Relaxed structures: K2CdCl2Br2

In K2CdCl2Br2, every Cd atom was replaced by Mg, Cr or Zn. Each began in the structure of K2CdCl2Br2, and the atoms and the lattice relaxed within its symmetry.

K2CdCl2Br2 (I4/mmm), relaxed in LDA+U (VASP):
{"group": "I4/mmm", "cell": {"a": 5.082, "c": 15.808}, "sites": [["Br", "4e", 0, 0, 0.1693], ["Cd", "2a", 0, 0, 0], ["Cl", "4c", 0, 0.5, 0], ["K", "4e", 0, 0, 0.3675]]}

K2CdCl2Br2 (I4/mmm), relaxed in SCAN (VASP):
{"group": "I4/mmm", "cell": {"a": 5.186, "c": 16.303}, "sites": [["Br", "4e", 0, 0, 0.167], ["Cd", "2a", 0, 0, 0], ["Cl", "4c", 0, 0.5, 0], ["K", "4e", 0, 0, 0.3662]]}

K2CdCl2Br2 (I4/mmm), relaxed in vdW-DF-cx (SIESTA):
{"group": "I4/mmm", "cell": {"a": 5.202, "c": 16.361}, "sites": [["Br", "4e", 0, 0, 0.1668], ["Cd", "2a", 0, 0, 0], ["Cl", "4c", 0, 0.5, 0], ["K", "4e", 0, 0, 0.3679]]}

K2MgCl2Br2 (I4/mmm), relaxed in r2SCAN (VASP):
{"group": "I4/mmm", "cell": {"a": 4.941, "c": 16.499}, "sites": [["Br", "4e", 0, 0, 0.1625], ["Cl", "4c", 0, 0.5, 0], ["K", "4e", 0, 0, 0.3619], ["Mg", "2a", 0, 0, 0]]}

K2MgCl2Br2 (I4/mmm), relaxed in PBEsol (GPAW):
{"group": "I4/mmm", "cell": {"a": 4.925, "c": 16.33}, "sites": [["Br", "4e", 0, 0, 0.1629], ["Cl", "4c", 0, 0.5, 0], ["K", "4e", 0, 0, 0.3622], ["Mg", "2a", 0, 0, 0]]}

K2MgCl2Br2 (I4/mmm), relaxed in SCAN (VASP):
{"group": "I4/mmm", "cell": {"a": 4.922, "c": 16.405}, "sites": [["Br", "4e", 0, 0, 0.1629], ["Cl", "4c", 0, 0.5, 0], ["K", "4e", 0, 0, 0.3619], ["Mg", "2a", 0, 0, 0]]}

K2MgCl2Br2 (I4/mmm), relaxed in vdW-DF-cx (SIESTA):
{"group": "I4/mmm", "cell": {"a": 4.977, "c": 16.486}, "sites": [["Br", "4e", 0, 0, 0.1632], ["Cl", "4c", 0, 0.5, 0], ["K", "4e", 0, 0, 0.3635], ["Mg", "2a", 0, 0, 0]]}

K2CrCl2Br2 (I4/mmm), spin-polarized, relaxed in PBEsol (GPAW):
{"group": "I4/mmm", "cell": {"a": 4.892, "c": 16.091}, "sites": [["Br", "4e", 0, 0, 0.161], ["Cl", "4c", 0, 0.5, 0], ["Cr", "2a", 0, 0, 0], ["K", "4e", 0, 0, 0.3648]]}

K2CrCl2Br2 (I4/mmm), spin-polarized, relaxed in SCAN (VASP):
{"group": "I4/mmm", "cell": {"a": 4.97, "c": 16.075}, "sites": [["Br", "4e", 0, 0, 0.1615], ["Cl", "4c", 0, 0.5, 0], ["Cr", "2a", 0, 0, 0], ["K", "4e", 0, 0, 0.3659]]}

K2CrCl2Br2 (I4/mmm), spin-polarized, relaxed in vdW-DF-cx (SIESTA):
{"group": "I4/mmm", "cell": {"a": 4.921, "c": 16.243}, "sites": [["Br", "4e", 0, 0, 0.1612], ["Cl", "4c", 0, 0.5, 0], ["Cr", "2a", 0, 0, 0], ["K", "4e", 0, 0, 0.366]]}

K2ZnCl2Br2 (I4/mmm), relaxed in PBEsol (GPAW):
{"group": "I4/mmm", "cell": {"a": 4.913, "c": 15.994}, "sites": [["Br", "4e", 0, 0, 0.1601], ["Cl", "4c", 0, 0.5, 0], ["K", "4e", 0, 0, 0.3655], ["Zn", "2a", 0, 0, 0]]}

K2ZnCl2Br2 (I4/mmm), relaxed in LDA+U (VASP):
{"group": "I4/mmm", "cell": {"a": 4.735, "c": 15.668}, "sites": [["Br", "4e", 0, 0, 0.1609], ["Cl", "4c", 0, 0.5, 0], ["K", "4e", 0, 0, 0.3639], ["Zn", "2a", 0, 0, 0]]}

K2ZnCl2Br2 (I4/mmm), relaxed in SCAN (VASP):
{"group": "I4/mmm", "cell": {"a": 4.927, "c": 16.085}, "sites": [["Br", "4e", 0, 0, 0.1606], ["Cl", "4c", 0, 0.5, 0], ["K", "4e", 0, 0, 0.3649], ["Zn", "2a", 0, 0, 0]]}

K2ZnCl2Br2 (I4/mmm), relaxed in vdW-DF-cx (SIESTA):
{"group": "I4/mmm", "cell": {"a": 4.963, "c": 16.143}, "sites": [["Br", "4e", 0, 0, 0.1606], ["Cl", "4c", 0, 0.5, 0], ["K", "4e", 0, 0, 0.3668], ["Zn", "2a", 0, 0, 0]]}

K2ZnCl2Br2 (I4/mmm), held on the lattice of K2CdCl2Br2, relaxed in r2SCAN (VASP) (doubtful):
{"group": "I4/mmm", "cell": {"a": 5.209, "c": 16.365}, "sites": [["Br", "4e", 0, 0, 0.1539], ["Cl", "4c", 0, 0.5, 0], ["K", "4e", 0, 0, 0.3718], ["Zn", "2a", 0, 0, 0]]}

K2ZnCl2Br2 (I4/mmm), held on the lattice of K2CdCl2Br2, relaxed in PBEsol (GPAW):
{"group": "I4/mmm", "cell": {"a": 5.165, "c": 16.194}, "sites": [["Br", "4e", 0, 0, 0.1541], ["Cl", "4c", 0, 0.5, 0], ["K", "4e", 0, 0, 0.3726], ["Zn", "2a", 0, 0, 0]]}

K2ZnCl2Br2 (I4/mmm), held on the lattice of K2CdCl2Br2, relaxed in SCAN (VASP):
{"group": "I4/mmm", "cell": {"a": 5.186, "c": 16.308}, "sites": [["Br", "4e", 0, 0, 0.1541], ["Cl", "4c", 0, 0.5, 0], ["K", "4e", 0, 0, 0.3717], ["Zn", "2a", 0, 0, 0]]}

K2ZnCl2Br2 (I4/mmm), held on the lattice of K2CdCl2Br2, relaxed in vdW-DF-cx (SIESTA):
{"group": "I4/mmm", "cell": {"a": 5.201, "c": 16.365}, "sites": [["Br", "4e", 0, 0, 0.156], ["Cl", "4c", 0, 0.5, 0], ["K", "4e", 0, 0, 0.3713], ["Zn", "2a", 0, 0, 0]]}
